Relaxed structures from a DFT study of these cases:
- an O vacancy with added F near the interface of amorphous Al2O3 on β-Ga2O3(-201)
- an O vacancy near the interface of amorphous Al2O3 on β-Ga2O3(-201)

They can include metastable forms and reference structures, such as a clean host or a free molecule. Learned potentials proposed many of the starting structures, and made any amorphous part.

A periodic cell (Al48FGa60O162, charge -1), relaxed in HSE06:
271
Lattice="10.5862 0 0 0.3246 10.5813 0 0 0 25.3893" pbc="T T T"
Al 0.457 9.931 0.007
Ga 5.966 8.679 0.106
Ga 3.673 6.649 0.212
Ga 9.865 2.248 0.335
Ga 7.825 0.146 0.404
Ga 1.682 4.228 0.43
O 3.37 4.847 0.799
O 5.445 6.936 0.757
O 0.979 2.657 1.05
O 0.4 5.51 1.045
O 7.609 9.071 0.998
O 6.194 4.016 1.146
O 8.391 6.13 1.144
O 4.763 9.948 1.083
O 9.588 0.463 1.152
O 6.646 1.436 1.237
O 3.877 1.901 1.22
O 2.609 7.688 1.274
O 10.492 8.492 1.284
O 1.842 10.418 1.289
O 8.794 3.388 1.378
Ga 6.446 5.88 2.009
Ga 4.335 3.757 2.074
Ga 3.212 9.273 2.15
Ga 2.07 1.593 2.204
Ga 1.036 7.187 2.235
Ga 8.689 8.02 2.155
Ga 5.06 0.793 2.411
Ga 7.259 2.901 2.473
Ga 9.365 4.944 2.469
Ga 10.844 10.099 2.601
O 2.747 3.209 3.124
O 4.921 5.316 3.098
O 7.113 7.365 3.117
O 9.896 6.723 3.221
O 3.299 0.374 3.263
O 5.492 2.524 3.311
O 7.654 4.641 3.336
O 2.072 6.021 3.406
O 4.29 8.179 3.394
O 1.479 8.829 3.395
O 9.258 9.44 3.419
O 0.625 1.065 3.453
O 8.332 1.75 3.55
O 10.526 3.906 3.518
O 6.467 10.24 3.464
Ga 3.776 6.496 3.95
Ga 5.986 8.532 3.999
Ga 7.799 0.094 4.131
Ga 10.007 2.249 4.126
Ga 1.651 4.351 4.051
Ga 3.166 0.516 5.126
Ga 9.754 6.907 5.099
Ga 5.37 2.634 5.193
Ga 7.569 4.77 5.208
Ga 1.373 8.958 5.244
O 4.878 0.925 5.61
O 9.295 5.218 5.614
O 7.079 3.071 5.675
O 0.855 7.276 5.704
O 3.065 9.421 5.713
O 4.207 3.835 5.91
O 1.494 4.481 5.909
O 6.411 5.973 5.916
O 3.663 6.603 5.851
O 5.864 8.703 5.875
O 7.715 0.226 5.956
O 2.071 1.711 5.967
O 9.897 2.353 5.957
O 8.607 8.042 5.95
O 10.797 10.158 6.006
Ga 10.321 4.169 6.906
Ga 4.845 5.385 6.915
Ga 4.083 8.359 6.942
Ga 6.227 10.451 6.896
Ga 0.498 1.149 6.985
Ga 8.081 2.051 7.014
Ga 2.696 3.246 6.988
Ga 1.888 6.244 6.955
Ga 7.054 7.469 6.972
Ga 9.214 9.59 6.984
O 6.429 1.425 7.785
O 8.749 3.692 7.779
O 2.506 7.798 7.932
O 4.688 9.902 7.94
O 9.274 0.819 8.04
O 0.924 2.91 7.979
O 3.076 5.034 7.975
O 0.336 5.684 7.964
O 5.263 7.149 7.964
O 7.447 9.22 7.976
O 1.544 0.07 8.208
O 3.745 2.212 8.231
O 5.825 4.383 8.17
O 8.058 6.399 8.239
O 10.26 8.519 8.209
Ga 3.245 0.528 8.757
Ga 5.476 2.66 8.806
Ga 7.556 4.687 8.815
Ga 9.752 6.84 8.785
Ga 1.367 8.973 8.766
F 7.301 2.871 9.427
Ga 0.799 3.039 9.841
Ga 2.993 5.138 9.85
Ga 5.178 7.235 9.836
Ga 7.346 9.349 9.84
Ga 9.237 0.862 9.911
O 0.363 1.34 10.377
O 2.485 3.471 10.412
O 4.677 5.575 10.441
O 6.852 7.686 10.429
O 9.049 9.745 10.386
O 3.133 0.613 10.626
O 10.21 4.202 10.643
O 4.018 8.422 10.625
O 1.262 9.079 10.628
O 6.215 10.569 10.626
O 5.246 2.732 10.719
O 7.505 4.931 10.735
O 1.84 6.322 10.669
O 9.687 6.969 10.658
O 8.31 1.824 11.168
Ga 1.361 0.277 11.636
Ga 4.651 9.973 11.622
Ga 6.474 1.497 11.722
Ga 3.543 2.41 11.668
Ga 8.691 3.658 11.739
Ga 5.705 4.516 11.728
Ga 0.263 5.746 11.678
Ga 7.884 6.611 11.709
Ga 2.457 7.866 11.651
Ga 10.084 8.722 11.67
O 1.996 1.81 12.641
O 10.662 10.326 12.585
O 4.719 1.147 12.748
O 4.124 3.964 12.689
O 6.311 6.065 12.729
O 8.521 8.151 12.659
O 2.864 9.605 12.671
O 6.917 3.304 12.782
O 9.134 5.417 12.802
O 0.682 7.545 12.787
O 1.309 4.689 12.866
O 5.664 8.896 12.851
O 7.413 0.41 13.005
O 9.745 2.682 13.008
O 3.447 6.855 12.965
Ga 9.144 0.97 13.242
Ga 0.878 3.01 13.441
Ga 2.971 5.159 13.466
Ga 5.146 7.26 13.476
Ga 7.355 9.287 13.451
Al 2.795 9.722 14.437
Al 4.672 1.193 14.543
Al 6.87 3.386 14.571
Al 9.138 5.483 14.616
Al 0.559 7.63 14.596
O 4.444 10.139 14.964
O 1.302 0.24 15.145
O 6.28 1.773 15.057
O 8.518 3.882 15.135
O 0.188 5.966 15.127
O 9.084 0.986 15.158
O 5.653 4.535 15.239
O 2.158 8.23 15.159
O 0.789 2.934 15.272
O 2.879 5.038 15.276
O 8.014 6.67 15.332
O 5.33 7.364 15.325
O 7.258 9.447 15.29
O 3.533 2.293 15.383
O 9.985 8.743 15.39
Al 6.433 6.073 15.938
Al 1.868 1.697 16.026
Al 7.336 0.655 16.088
Al 4.059 3.891 16.112
Al 10.502 10.356 16.128
Al 9.644 2.708 16.208
Al 5.564 9.036 16.181
Al 1.358 5.131 16.445
Al 8.459 8.293 16.431
Al 2.332 8.296 16.958
O 5.642 0.097 17.08
O 0.107 1.352 17.116
O 7.987 2.216 17.107
O 10.475 4.163 17.195
O 8.727 10.184 17.221
O 1.503 6.769 17.349
O 3.94 9.024 17.269
O 2.658 4.174 17.443
O 6.923 5.236 17.405
O 6.744 8.046 17.351
O 1.029 9.435 17.442
O 2.597 1.007 17.557
O 5.094 3.51 17.683
O 9.306 7.185 17.709
Al 4.088 0.116 17.918
Al 6.973 3.393 18.093
Al 1.062 0.396 18.274
Al 8.199 5.942 18.362
Al 3.814 4.113 18.734
Al 0.322 7.413 18.68
Al 7.791 0.55 18.784
Al 10.205 4.101 18.918
O 8.456 4.255 18.989
Al 6.628 8.27 19.112
O 6.616 1.913 19.177
O 10.694 5.741 19.557
O 2.104 7.901 19.628
O 4.356 0.438 19.667
O 4.17 5.559 19.671
O 7.476 6.803 19.723
O 4.923 8.338 19.714
O 7.547 9.636 19.687
O 1.154 0.167 19.946
O 9.134 0.683 19.875
O 0.449 2.872 19.863
O 10.3 8.578 19.914
O 3.477 2.937 20.009
Al 3.608 7.175 20.115
Al 5.205 2.06 20.277
Al 1.925 3.062 20.817
Al 1.224 9.099 20.836
Al 9.051 9.607 20.844
Al 4.406 9.708 20.792
Al 10.515 1.269 20.889
O 5.8 3.714 20.976
Al 5.023 5.294 21.343
Al 0.316 5.813 21.301
Al 7.981 6.49 21.392
O 1.656 4.653 21.666
O 9.23 5.23 21.833
O 4.089 6.86 21.798
O 2.908 9.421 21.76
O 1.561 1.817 21.949
O 8.641 8.027 21.911
O 10.59 10.236 21.904
O 5.395 1.47 21.972
O 0.896 7.311 21.997
O 6.403 6.235 22.073
O 5.536 9.317 22.078
O 9.483 2.202 22.227
O 8.138 10.539 22.309
Al 6.156 0.064 22.738
Al 5.601 3.129 22.761
O 4.283 4.407 22.768
Al 5.48 7.643 22.816
Al 8.88 3.725 22.892
Al 9.257 0.637 23.2
Al 2.64 4.754 23.163
O 7.186 3.691 23.489
Al 3.101 9.404 23.548
Al 1.729 1.712 23.67
Al 0.972 7.363 23.726
Al 8.622 8.29 23.657
O 6.913 7.965 23.973
O 3.05 0.526 24.09
O 2.05 3.402 24.137
O 2.193 6.13 24.201
O 9.858 7.034 24.227
O 4.265 8.156 24.175
O 1.524 8.944 24.246
O 0.231 1.017 24.341
O 5.268 2.408 24.4
O 9.746 4.143 24.392
O 9.414 9.72 24.383
O 6.194 10.492 24.488
O 8.257 1.661 24.661
Al 4.489 0.96 25.138
Al 6.815 2.868 25.148
Al 9.582 5.649 25.285
